Relaxed crystal structures

BaAgTl3 (I4mm), relaxed in r2SCAN:
{"group": "I4mm", "cell": {"a": 4.962, "c": 12.339}, "sites": [["Ba", "2a", 0, 0, 0], ["Ag", "2a", 0, 0, 0.3812], ["Tl", "2a", 0, 0, 0.6066], ["Tl", "4b", 0, 0.5, 0.2599]]}

BaPdTl3 (I4mm), relaxed in r2SCAN:
{"group": "I4mm", "cell": {"a": 4.972, "c": 11.749}, "sites": [["Ba", "2a", 0, 0, 0], ["Pd", "2a", 0, 0, 0.3644], ["Tl", "2a", 0, 0, 0.5946], ["Tl", "4b", 0, 0.5, 0.2599]]}

CsHgTl3 (I4mm), relaxed in r2SCAN:
{"group": "I4mm", "cell": {"a": 5.324, "c": 12.741}, "sites": [["Cs", "2a", 0, 0, 0], ["Hg", "2a", 0, 0, 0.3828], ["Tl", "2a", 0, 0, 0.623], ["Tl", "4b", 0, 0.5, 0.2548]]}

BaCdTl3 (I4mm), relaxed in r2SCAN:
{"group": "I4mm", "cell": {"a": 5.097, "c": 12.276}, "sites": [["Ba", "2a", 0, 0, 0], ["Cd", "2a", 0, 0, 0.3787], ["Tl", "2a", 0, 0, 0.6101], ["Tl", "4b", 0, 0.5, 0.2539]]}

BaAuTl3 (I4mm), relaxed in r2SCAN:
{"group": "I4mm", "cell": {"a": 4.931, "c": 12.483}, "sites": [["Ba", "2a", 0, 0, 0], ["Au", "2a", 0, 0, 0.3889], ["Tl", "2a", 0, 0, 0.612], ["Tl", "4b", 0, 0.5, 0.264]]}
